Relaxed structures from a DFT study of the Au vacancy on Al-terminated P21/m AuAl(001)

They can include metastable forms and reference structures, such as a clean host or a free molecule. Learned potentials proposed many of the starting structures, and made any amorphous part.

A slab (Al84Au71), relaxed in r2SCAN with the first 60 atoms held:
155
Lattice="10.2602 -12.6613 0 10.2602 12.6613 0 0 0 25" pbc="T T F"
Al 7.695 -9.483 6.5
Al 11.115 -9.483 6.5
Al 4.275 -3.153 6.5
Al 7.695 -3.153 6.5
Al 11.115 -3.153 6.5
Al 14.535 -3.153 6.5
Al 17.955 -3.153 6.5
Al 4.275 3.178 6.5
Al 7.695 3.178 6.5
Al 11.115 3.178 6.5
Al 14.535 3.178 6.5
Al 11.115 9.508 6.5
Al 5.985 -6.123 7.404
Al 9.405 -6.123 7.404
Al 12.825 -6.123 7.404
Al 2.565 0.207 7.404
Al 5.985 0.207 7.404
Al 9.405 0.207 7.404
Al 12.825 0.207 7.404
Al 16.245 0.207 7.404
Al 19.665 0.207 7.404
Al 5.985 6.538 7.404
Al 9.405 6.538 7.404
Al 12.825 6.538 7.404
Au 9.405 -8.54 8.419
Au 12.825 -8.54 8.419
Au 2.565 -2.21 8.419
Au 5.985 -2.21 8.419
Au 9.405 -2.21 8.419
Au 12.825 -2.21 8.419
Au 16.245 -2.21 8.419
Au 5.985 4.121 8.419
Au 9.405 4.121 8.419
Au 12.825 4.121 8.419
Au 16.245 4.121 8.419
Au 9.405 10.452 8.419
Au 11.115 -10.944 8.666
Au 4.275 -4.614 8.666
Au 7.695 -4.614 8.666
Au 11.115 -4.614 8.666
Au 14.535 -4.614 8.666
Au 4.275 1.717 8.666
Au 7.695 1.717 8.666
Au 11.115 1.717 8.666
Au 14.535 1.717 8.666
Au 17.955 1.717 8.666
Au 7.695 8.048 8.666
Au 11.115 8.048 8.666
Al 7.695 -7.03 9.682
Al 11.115 -7.03 9.682
Al 14.535 -7.03 9.682
Al 0.855 -0.7 9.682
Al 4.275 -0.7 9.682
Al 7.695 -0.7 9.682
Al 11.115 -0.7 9.682
Al 14.535 -0.7 9.682
Al 17.955 -0.7 9.682
Al 7.695 5.631 9.682
Al 11.115 5.631 9.682
Al 14.535 5.631 9.682
Al 9.379 -10.037 10.581
Al 9.412 -3.769 10.591
Al 5.988 -3.684 10.605
Al 12.814 -3.732 10.589
Al 16.269 -3.709 10.606
Al 5.998 2.582 10.569
Al 9.383 2.639 10.606
Al 12.855 2.566 10.59
Al 16.234 2.594 10.591
Al 2.569 2.678 10.589
Al 9.382 8.875 10.591
Al 12.809 8.905 10.587
Au 0.865 1.034 11.639
Au 9.409 11.261 11.633
Au 9.391 -7.694 11.696
Au 7.673 -5.309 11.72
Au 11.14 -5.336 11.74
Au 14.541 -5.318 11.679
Au 2.554 -1.409 11.659
Au 9.382 -1.394 11.651
Au 12.801 -1.368 11.693
Au 4.24 0.99 11.706
Au 7.689 1.021 11.721
Au 11.094 1.026 11.685
Au 14.56 0.986 11.739
Au 17.953 1.02 11.711
Au 12.844 4.926 11.658
Au 16.241 4.944 11.697
Au 6.018 4.96 11.676
Au 11.106 7.314 11.729
Au 14.551 7.362 11.69
Au 5.962 -1.369 11.769
Au 16.29 -1.379 11.783
Au 9.384 4.951 11.763
Au 7.664 7.333 11.764
Au 12.801 -7.723 11.983
Al 4.352 3.324 12.727
Al 11.08 -2.959 12.841
Al 14.525 -2.896 12.824
Al 7.686 -9.28 12.892
Al 11.032 -9.313 12.881
Al 18.017 -2.976 12.886
Al 4.229 -2.944 12.938
Al 7.691 -2.948 12.895
Al 7.661 3.389 12.946
Al 11.142 3.376 12.879
Al 14.55 3.352 12.871
Al 11.107 9.675 12.855
Al 19.788 0.415 13.64
Al 5.931 -5.945 13.724
Al 9.39 -5.949 13.744
Al 2.392 0.239 13.695
Al 9.411 0.338 13.68
Al 12.762 0.371 13.728
Al 12.906 6.628 13.676
Al 6 0.417 13.781
Al 16.455 0.373 13.835
Al 9.397 6.695 13.806
Al 13.032 -5.84 13.869
Al 5.647 6.502 13.862
Au 9.424 -8.411 14.85
Au 9.426 -2.181 14.835
Au 12.707 -2.11 14.822
Au 4.092 1.745 14.844
Au 5.658 4.107 14.837
Au 12.902 4.099 14.846
Au 9.448 10.376 14.794
Au 11.144 -4.533 14.919
Au 14.708 -4.185 14.93
Au 2.411 -2.155 14.908
Au 5.984 -2.145 14.876
Au 14.579 1.704 14.885
Au 16.229 4.141 14.852
Au 9.446 4.16 14.863
Au 7.474 7.973 14.851
Au 11.213 8.049 14.93
Au 11.253 -10.721 15.002
Al 13.096 -8.606 14.95
Au 4.227 -4.515 15.002
Au 7.658 -4.535 14.961
Au 16.579 -2.042 14.974
Au 7.775 1.798 14.997
Au 11.076 1.805 14.973
Au 18.144 1.864 15.004
Al 11.236 -6.923 15.718
Al 14.588 -0.729 15.674
Al 7.543 5.542 15.657
Al 7.631 -6.918 15.82
Al 4.196 -0.625 15.754
Al 7.734 -0.606 15.833
Al 11.22 5.685 15.804
Al 0.705 -0.501 15.892
Al 11.028 -0.542 15.887
Al 18.332 -0.477 15.938
Al 14.543 5.743 15.86

A slab (Al84Au71), relaxed in r2SCAN with the first 60 atoms held:
155
Lattice="10.2602 -12.6613 0 10.2602 12.6613 0 0 0 25" pbc="T T F"
Al 7.695 -9.483 6.5
Al 11.115 -9.483 6.5
Al 4.275 -3.153 6.5
Al 7.695 -3.153 6.5
Al 11.115 -3.153 6.5
Al 14.535 -3.153 6.5
Al 17.955 -3.153 6.5
Al 4.275 3.178 6.5
Al 7.695 3.178 6.5
Al 11.115 3.178 6.5
Al 14.535 3.178 6.5
Al 11.115 9.508 6.5
Al 5.985 -6.123 7.404
Al 9.405 -6.123 7.404
Al 12.825 -6.123 7.404
Al 2.565 0.207 7.404
Al 5.985 0.207 7.404
Al 9.405 0.207 7.404
Al 12.825 0.207 7.404
Al 16.245 0.207 7.404
Al 19.665 0.207 7.404
Al 5.985 6.538 7.404
Al 9.405 6.538 7.404
Al 12.825 6.538 7.404
Au 9.405 -8.54 8.419
Au 12.825 -8.54 8.419
Au 2.565 -2.21 8.419
Au 5.985 -2.21 8.419
Au 9.405 -2.21 8.419
Au 12.825 -2.21 8.419
Au 16.245 -2.21 8.419
Au 5.985 4.121 8.419
Au 9.405 4.121 8.419
Au 12.825 4.121 8.419
Au 16.245 4.121 8.419
Au 9.405 10.452 8.419
Au 11.115 -10.944 8.666
Au 4.275 -4.614 8.666
Au 7.695 -4.614 8.666
Au 11.115 -4.614 8.666
Au 14.535 -4.614 8.666
Au 4.275 1.717 8.666
Au 7.695 1.717 8.666
Au 11.115 1.717 8.666
Au 14.535 1.717 8.666
Au 17.955 1.717 8.666
Au 7.695 8.048 8.666
Au 11.115 8.048 8.666
Al 7.695 -7.03 9.682
Al 11.115 -7.03 9.682
Al 14.535 -7.03 9.682
Al 0.855 -0.7 9.682
Al 4.275 -0.7 9.682
Al 7.695 -0.7 9.682
Al 11.115 -0.7 9.682
Al 14.535 -0.7 9.682
Al 17.955 -0.7 9.682
Al 7.695 5.631 9.682
Al 11.115 5.631 9.682
Al 14.535 5.631 9.682
Al 9.413 -10.113 10.593
Al 9.399 -3.821 10.621
Al 16.238 -3.818 10.618
Al 5.955 -3.531 10.609
Al 12.842 -3.521 10.61
Al 5.976 2.473 10.584
Al 12.823 2.49 10.586
Al 2.536 2.627 10.555
Al 16.31 2.621 10.593
Al 9.406 2.673 10.568
Al 12.816 8.876 10.635
Al 9.398 9.004 10.595
Au 5.992 4.87 11.517
Au 12.829 4.886 11.544
Au 9.401 -1.457 11.644
Au 16.237 -1.437 11.623
Au 9.45 -7.772 11.671
Au 12.78 -7.713 11.722
Au 4.387 -5.294 11.709
Au 7.519 -5.293 11.671
Au 11.281 -5.275 11.673
Au 14.393 -5.294 11.691
Au 2.559 -1.413 11.683
Au 0.902 0.994 11.729
Au 4.175 0.982 11.687
Au 7.795 1.005 11.691
Au 11.011 1.003 11.702
Au 14.631 0.996 11.693
Au 7.77 7.326 11.741
Au 11.015 7.339 11.74
Au 17.987 0.991 11.786
Au 9.389 4.947 11.787
Au 16.251 4.934 11.763
Au 9.378 11.265 11.872
Au 5.965 -1.299 12.015
Au 12.822 -1.306 12.001
Al 4.245 3.361 12.776
Al 7.723 -9.293 12.923
Al 4.264 -2.977 12.944
Al 7.679 -2.99 12.934
Al 11.101 -2.973 12.947
Al 17.912 -2.993 12.891
Al 7.689 3.373 12.917
Al 11.104 3.365 12.876
Al 14.534 3.351 12.853
Al 11.112 9.697 12.923
Al 11.22 -9.37 12.964
Al 14.558 -2.975 12.954
Al 9.411 -5.855 13.358
Al 5.852 6.475 13.471
Al 12.859 6.516 13.505
Al 12.815 0.928 13.635
Al 5.997 1.033 13.615
Al 9.358 0.203 13.726
Al 16.309 0.182 13.71
Al 9.555 -11.571 13.852
Al 5.972 -5.956 13.917
Al 12.873 -5.854 13.915
Al 2.108 0.154 13.921
Al 9.409 6.673 13.921
Au 9.549 -9.005 14.82
Au 12.918 -8.375 14.793
Au 2.605 -2.261 14.825
Au 9.356 -2.162 14.845
Au 3.836 1.717 14.814
Au 5.856 3.854 14.752
Au 12.824 3.898 14.772
Au 16.334 -2.161 14.871
Au 9.432 4.236 14.945
Au 16.215 4.225 14.861
Au 7.413 7.953 14.899
Au 4.059 -4.688 14.998
Au 7.908 -4.7 15.002
Au 10.896 -4.636 14.998
Au 14.791 -4.602 15.034
Au 6.009 -2.63 15.038
Au 12.828 -2.57 15.014
Au 14.771 1.736 15.009
Au 10.876 1.756 15.038
Au 11.337 8.028 14.98
Au 10.341 11.621 15.025
Au 7.915 1.801 15.091
Au 17.683 1.778 15.12
Al 4.494 -0.668 15.349
Al 7.98 -7.16 15.625
Al 10.941 -7.075 15.634
Al 11.316 -0.689 15.588
Al 14.349 -0.7 15.586
Al 18.217 -0.651 15.628
Al 7.409 -0.645 15.595
Al 9.286 9.401 15.578
Al 7.444 5.57 15.75
Al 11.339 5.652 15.84
Al 14.759 -6.972 15.905
Al 14.334 5.614 15.854

A slab (Al84Au71), relaxed in r2SCAN with the first 60 atoms held:
155
Lattice="10.2602 -12.6613 0 10.2602 12.6613 0 0 0 25" pbc="T T F"
Al 7.695 -9.483 6.5
Al 11.115 -9.483 6.5
Al 4.275 -3.153 6.5
Al 7.695 -3.153 6.5
Al 11.115 -3.153 6.5
Al 14.535 -3.153 6.5
Al 17.955 -3.153 6.5
Al 4.275 3.178 6.5
Al 7.695 3.178 6.5
Al 11.115 3.178 6.5
Al 14.535 3.178 6.5
Al 11.115 9.508 6.5
Al 5.985 -6.123 7.404
Al 9.405 -6.123 7.404
Al 12.825 -6.123 7.404
Al 2.565 0.207 7.404
Al 5.985 0.207 7.404
Al 9.405 0.207 7.404
Al 12.825 0.207 7.404
Al 16.245 0.207 7.404
Al 19.665 0.207 7.404
Al 5.985 6.538 7.404
Al 9.405 6.538 7.404
Al 12.825 6.538 7.404
Au 9.405 -8.54 8.419
Au 12.825 -8.54 8.419
Au 2.565 -2.21 8.419
Au 5.985 -2.21 8.419
Au 9.405 -2.21 8.419
Au 12.825 -2.21 8.419
Au 16.245 -2.21 8.419
Au 5.985 4.121 8.419
Au 9.405 4.121 8.419
Au 12.825 4.121 8.419
Au 16.245 4.121 8.419
Au 9.405 10.452 8.419
Au 11.115 -10.944 8.666
Au 4.275 -4.614 8.666
Au 7.695 -4.614 8.666
Au 11.115 -4.614 8.666
Au 14.535 -4.614 8.666
Au 4.275 1.717 8.666
Au 7.695 1.717 8.666
Au 11.115 1.717 8.666
Au 14.535 1.717 8.666
Au 17.955 1.717 8.666
Au 7.695 8.048 8.666
Au 11.115 8.048 8.666
Al 7.695 -7.03 9.682
Al 11.115 -7.03 9.682
Al 14.535 -7.03 9.682
Al 0.855 -0.7 9.682
Al 4.275 -0.7 9.682
Al 7.695 -0.7 9.682
Al 11.115 -0.7 9.682
Al 14.535 -0.7 9.682
Al 17.955 -0.7 9.682
Al 7.695 5.631 9.682
Al 11.115 5.631 9.682
Al 14.535 5.631 9.682
Al 9.434 -10.008 10.591
Al 9.408 -3.799 10.584
Al 16.237 -3.801 10.576
Al 5.952 -3.669 10.574
Al 12.862 -3.664 10.588
Al 2.551 2.506 10.598
Al 9.439 2.51 10.6
Al 16.237 2.533 10.612
Al 5.966 2.586 10.583
Al 12.805 2.733 10.626
Al 12.803 8.916 10.606
Al 9.393 8.992 10.585
Au 12.859 -7.746 11.618
Au 9.433 -1.436 11.591
Au 16.24 -1.419 11.569
Au 9.443 4.881 11.615
Au 16.248 4.888 11.629
Au 7.601 -5.3 11.665
Au 11.201 -5.322 11.667
Au 14.502 -5.328 11.723
Au 2.519 -1.385 11.697
Au 4.295 0.996 11.726
Au 7.657 0.979 11.697
Au 11.213 1.006 11.745
Au 14.446 1.032 11.719
Au 18.032 1.016 11.704
Au 6.001 4.934 11.687
Au 7.732 7.327 11.696
Au 14.573 7.329 11.703
Au 11.029 7.355 11.706
Au 5.94 -1.378 11.779
Au 12.852 -1.383 11.812
Au 9.422 11.295 11.777
Au 9.31 -7.63 11.895
Au 0.861 1.023 11.884
Au 12.769 5.01 11.961
Al 11.076 -9.213 12.739
Al 4.225 -2.984 12.848
Al 7.732 3.33 12.848
Al 7.716 -9.338 12.936
Al 7.673 -2.955 12.877
Al 11.15 -2.972 12.902
Al 14.583 -2.977 12.907
Al 17.927 -2.988 12.852
Al 4.294 3.38 12.857
Al 14.515 3.372 12.914
Al 11.074 9.696 12.923
Al 11.086 3.327 12.967
Al 9.433 -5.372 13.61
Al 9.383 0.171 13.582
Al 16.278 0.207 13.562
Al 6.023 -6.168 13.695
Al 12.806 -6.109 13.705
Al 9.309 6.471 13.69
Al 6.012 6.655 13.693
Al 12.776 7.288 13.696
Al 5.939 0.387 13.816
Al 12.885 0.411 13.926
Al 19.63 0.431 13.885
Al 1.511 1.56 14.586
Au 12.673 -8.551 14.757
Au 2.571 -2.678 14.819
Au 9.391 -2.397 14.806
Au 16.282 -2.327 14.819
Au 4.048 1.76 14.811
Au 6.068 3.995 14.84
Au 16.269 4.15 14.799
Au 14.498 -4.672 14.928
Au 5.849 -2.108 14.855
Au 12.933 -2.133 14.928
Au 7.812 1.671 14.914
Au 9.362 4.099 14.882
Au 9.199 10.511 14.899
Au 9.749 -9.234 14.981
Au 7.478 -4.574 14.998
Au 10.892 1.617 14.978
Au 14.803 1.717 14.982
Au 17.766 1.733 15.022
Au 12.793 3.719 15.021
Au 7.722 8.021 14.968
Au 4.558 -4.657 15.059
Au 11.376 -4.531 15.059
Au 10.731 8.04 15.059
Al 8.112 -7.202 15.342
Al 3.852 -0.63 15.434
Al 0.978 -0.885 15.462
Al 10.839 -6.978 15.583
Al 11.271 5.609 15.589
Al 14.303 5.596 15.576
Al 14.556 -7.124 15.698
Al 11.026 -0.764 15.804
Al 7.746 -0.726 15.754
Al 14.739 -0.638 15.877
Al 7.639 5.669 15.893
Al 17.743 -0.591 15.95

A slab (Al84Au71), relaxed in r2SCAN with the first 60 atoms held:
155
Lattice="10.2602 -12.6613 0 10.2602 12.6613 0 0 0 25" pbc="T T F"
Al 7.695 -9.483 6.5
Al 11.115 -9.483 6.5
Al 4.275 -3.153 6.5
Al 7.695 -3.153 6.5
Al 11.115 -3.153 6.5
Al 14.535 -3.153 6.5
Al 17.955 -3.153 6.5
Al 4.275 3.178 6.5
Al 7.695 3.178 6.5
Al 11.115 3.178 6.5
Al 14.535 3.178 6.5
Al 11.115 9.508 6.5
Al 5.985 -6.123 7.404
Al 9.405 -6.123 7.404
Al 12.825 -6.123 7.404
Al 2.565 0.207 7.404
Al 5.985 0.207 7.404
Al 9.405 0.207 7.404
Al 12.825 0.207 7.404
Al 16.245 0.207 7.404
Al 19.665 0.207 7.404
Al 5.985 6.538 7.404
Al 9.405 6.538 7.404
Al 12.825 6.538 7.404
Au 9.405 -8.54 8.419
Au 12.825 -8.54 8.419
Au 2.565 -2.21 8.419
Au 5.985 -2.21 8.419
Au 9.405 -2.21 8.419
Au 12.825 -2.21 8.419
Au 16.245 -2.21 8.419
Au 5.985 4.121 8.419
Au 9.405 4.121 8.419
Au 12.825 4.121 8.419
Au 16.245 4.121 8.419
Au 9.405 10.452 8.419
Au 11.115 -10.944 8.666
Au 4.275 -4.614 8.666
Au 7.695 -4.614 8.666
Au 11.115 -4.614 8.666
Au 14.535 -4.614 8.666
Au 4.275 1.717 8.666
Au 7.695 1.717 8.666
Au 11.115 1.717 8.666
Au 14.535 1.717 8.666
Au 17.955 1.717 8.666
Au 7.695 8.048 8.666
Au 11.115 8.048 8.666
Al 7.695 -7.03 9.682
Al 11.115 -7.03 9.682
Al 14.535 -7.03 9.682
Al 0.855 -0.7 9.682
Al 4.275 -0.7 9.682
Al 7.695 -0.7 9.682
Al 11.115 -0.7 9.682
Al 14.535 -0.7 9.682
Al 17.955 -0.7 9.682
Al 7.695 5.631 9.682
Al 11.115 5.631 9.682
Al 14.535 5.631 9.682
Al 9.421 -10.075 10.596
Al 9.399 -3.755 10.601
Al 5.998 -3.719 10.578
Al 12.818 -3.673 10.586
Al 16.265 -3.746 10.599
Al 5.975 2.529 10.579
Al 12.814 2.538 10.581
Al 2.521 2.56 10.579
Al 16.255 2.586 10.595
Al 9.415 2.656 10.609
Al 9.409 8.943 10.594
Al 12.79 8.926 10.614
Au 5.986 4.902 11.595
Au 12.815 4.909 11.599
Au 9.431 -7.72 11.686
Au 12.849 -7.704 11.658
Au 7.665 -5.331 11.715
Au 11.159 -5.31 11.699
Au 14.499 -5.295 11.669
Au 2.508 -1.394 11.729
Au 5.991 -1.388 11.693
Au 9.392 -1.406 11.691
Au 16.275 -1.401 11.691
Au 4.23 0.974 11.705
Au 7.734 1.021 11.699
Au 11.078 1.008 11.727
Au 14.547 0.993 11.712
Au 17.973 1.013 11.707
Au 16.227 4.943 11.7
Au 7.715 7.321 11.728
Au 11.08 7.336 11.742
Au 14.555 7.348 11.682
Au 9.424 11.277 11.73
Au 11.053 -11.64 11.836
Au 12.827 -1.372 11.752
Au 9.393 4.951 11.808
Al 7.691 -9.265 12.844
Al 4.268 3.329 12.81
Al 11.232 -9.246 12.889
Al 4.269 -2.969 12.86
Al 7.68 -2.972 12.903
Al 11.099 -2.959 12.886
Al 17.993 -2.995 12.852
Al 14.568 -2.948 12.919
Al 14.518 3.35 12.851
Al 7.645 3.376 12.926
Al 11.139 3.373 12.904
Al 11.072 9.684 12.943
Al 5.826 6.523 13.611
Al 12.902 6.526 13.623
Al 9.456 -5.979 13.66
Al 9.354 0.321 13.739
Al 16.326 0.293 13.701
Al 5.989 0.356 13.673
Al 12.816 0.397 13.746
Al 5.96 -6.005 13.76
Al 12.921 -5.886 13.754
Al 2.418 0.316 13.798
Al 9.395 6.733 13.872
Al 10.164 -11.242 14.406
Au 9.567 -8.633 14.767
Au 12.97 -8.412 14.792
Au 16.421 -2.124 14.837
Au 5.813 4.063 14.848
Au 16.219 4.148 14.843
Au 4.207 -4.601 14.944
Au 7.735 -4.618 14.931
Au 2.629 -2.215 14.854
Au 5.952 -2.24 14.85
Au 9.379 -2.179 14.863
Au 12.785 -2.199 14.861
Au 4.19 1.727 14.874
Au 14.641 1.718 14.918
Au 17.962 1.81 14.872
Au 12.899 4.036 14.851
Au 9.403 4.151 14.898
Au 7.425 7.943 14.921
Au 9.307 9.995 14.939
Au 11.106 -4.553 14.951
Au 14.656 -4.474 15.027
Au 7.656 1.772 14.973
Au 11.05 1.765 14.963
Au 11.333 7.989 14.959
Al 18.334 -0.57 15.531
Al 10.912 11.784 15.541
Al 7.804 -7.056 15.711
Al 14.573 -0.691 15.727
Al 11.168 -6.952 15.755
Al 4.304 -0.594 15.812
Al 7.628 -0.631 15.82
Al 11.092 -0.614 15.829
Al 7.544 5.585 15.777
Al 11.225 5.619 15.816
Al 14.501 5.704 15.873
Al 14.607 -6.833 15.974

A slab (Al84Au71), relaxed in r2SCAN with the first 60 atoms held:
155
Lattice="10.2602 -12.6613 0 10.2602 12.6613 0 0 0 25" pbc="T T F"
Al 7.695 -9.483 6.5
Al 11.115 -9.483 6.5
Al 4.275 -3.153 6.5
Al 7.695 -3.153 6.5
Al 11.115 -3.153 6.5
Al 14.535 -3.153 6.5
Al 17.955 -3.153 6.5
Al 4.275 3.178 6.5
Al 7.695 3.178 6.5
Al 11.115 3.178 6.5
Al 14.535 3.178 6.5
Al 11.115 9.508 6.5
Al 5.985 -6.123 7.404
Al 9.405 -6.123 7.404
Al 12.825 -6.123 7.404
Al 2.565 0.207 7.404
Al 5.985 0.207 7.404
Al 9.405 0.207 7.404
Al 12.825 0.207 7.404
Al 16.245 0.207 7.404
Al 19.665 0.207 7.404
Al 5.985 6.538 7.404
Al 9.405 6.538 7.404
Al 12.825 6.538 7.404
Au 9.405 -8.54 8.419
Au 12.825 -8.54 8.419
Au 2.565 -2.21 8.419
Au 5.985 -2.21 8.419
Au 9.405 -2.21 8.419
Au 12.825 -2.21 8.419
Au 16.245 -2.21 8.419
Au 5.985 4.121 8.419
Au 9.405 4.121 8.419
Au 12.825 4.121 8.419
Au 16.245 4.121 8.419
Au 9.405 10.452 8.419
Au 11.115 -10.944 8.666
Au 4.275 -4.614 8.666
Au 7.695 -4.614 8.666
Au 11.115 -4.614 8.666
Au 14.535 -4.614 8.666
Au 4.275 1.717 8.666
Au 7.695 1.717 8.666
Au 11.115 1.717 8.666
Au 14.535 1.717 8.666
Au 17.955 1.717 8.666
Au 7.695 8.048 8.666
Au 11.115 8.048 8.666
Al 7.695 -7.03 9.682
Al 11.115 -7.03 9.682
Al 14.535 -7.03 9.682
Al 0.855 -0.7 9.682
Al 4.275 -0.7 9.682
Al 7.695 -0.7 9.682
Al 11.115 -0.7 9.682
Al 14.535 -0.7 9.682
Al 17.955 -0.7 9.682
Al 7.695 5.631 9.682
Al 11.115 5.631 9.682
Al 14.535 5.631 9.682
Al 9.434 -10.033 10.555
Al 5.993 -3.818 10.618
Al 12.832 -3.82 10.621
Al 9.389 -3.522 10.61
Al 16.275 -3.532 10.609
Al 2.558 2.544 10.592
Al 9.408 2.49 10.586
Al 16.254 2.472 10.584
Al 5.922 2.621 10.593
Al 12.824 2.674 10.568
Al 9.415 8.877 10.635
Al 12.831 9.006 10.596
Au 9.403 4.886 11.543
Au 16.239 4.87 11.516
Au 12.829 -1.456 11.644
Au 5.994 -1.438 11.623
Au 12.781 -7.774 11.666
Au 9.45 -7.712 11.723
Au 7.838 -5.295 11.69
Au 10.952 -5.275 11.672
Au 14.709 -5.294 11.671
Au 0.806 0.993 11.729
Au 7.6 0.997 11.694
Au 11.22 1.003 11.702
Au 14.434 1.005 11.692
Au 18.056 0.983 11.687
Au 11.215 7.34 11.741
Au 14.46 7.327 11.741
Au 7.584 7.367 11.708
Au 9.411 11.248 11.682
Au 4.246 0.99 11.787
Au 5.979 4.935 11.764
Au 12.841 4.947 11.788
Au 2.595 -1.396 11.875
Au 9.411 -1.305 12.001
Au 16.263 -1.299 12.012
Al 7.725 -9.3 12.777
Al 4.321 -2.993 12.892
Al 11.13 -2.974 12.948
Al 14.55 -2.991 12.935
Al 17.965 -2.977 12.942
Al 4.247 3.368 12.921
Al 7.696 3.353 12.855
Al 11.127 3.366 12.877
Al 14.542 3.374 12.916
Al 11.117 9.699 12.923
Al 11.01 -9.37 12.963
Al 7.674 -2.974 12.951
Al 12.818 -5.863 13.36
Al 6.117 -6.187 13.471
Al 9.372 6.511 13.506
Al 9.416 0.932 13.636
Al 16.233 1.031 13.613
Al 5.926 0.182 13.71
Al 12.87 0.204 13.727
Al 9.362 -5.857 13.914
Al 20.119 0.151 13.921
Al 2.412 1.09 13.852
Al 5.992 6.703 13.917
Al 12.824 6.675 13.922
Au 12.683 -9.006 14.814
Au 9.315 -8.376 14.795
Au 12.873 -2.161 14.846
Au 18.394 1.717 14.813
Au 9.408 3.9 14.774
Au 16.373 3.854 14.752
Au 9.36 10.399 14.825
Au 4.56 -4.707 14.902
Au 5.902 -2.161 14.869
Au 6.009 4.223 14.864
Au 12.801 4.238 14.946
Au 14.319 -4.699 15.002
Au 7.443 -4.604 15.028
Au 11.336 -4.637 14.999
Au 9.404 -2.571 15.012
Au 16.221 -2.63 15.035
Au 1.627 -1.045 15.02
Au 7.459 1.739 15.011
Au 11.356 1.758 15.041
Au 7.908 7.969 14.991
Au 10.892 8.027 14.977
Au 4.545 1.773 15.118
Au 14.316 1.801 15.088
Al 17.733 -0.667 15.35
Al 14.246 -7.158 15.63
Al 11.292 -7.076 15.639
Al 2.683 -3.264 15.578
Al 4.012 -0.657 15.62
Al 7.886 -0.698 15.585
Al 10.913 -0.687 15.588
Al 14.821 -0.645 15.595
Al 14.789 5.571 15.753
Al 10.894 5.653 15.841
Al 7.472 -6.973 15.904
Al 7.891 5.611 15.852
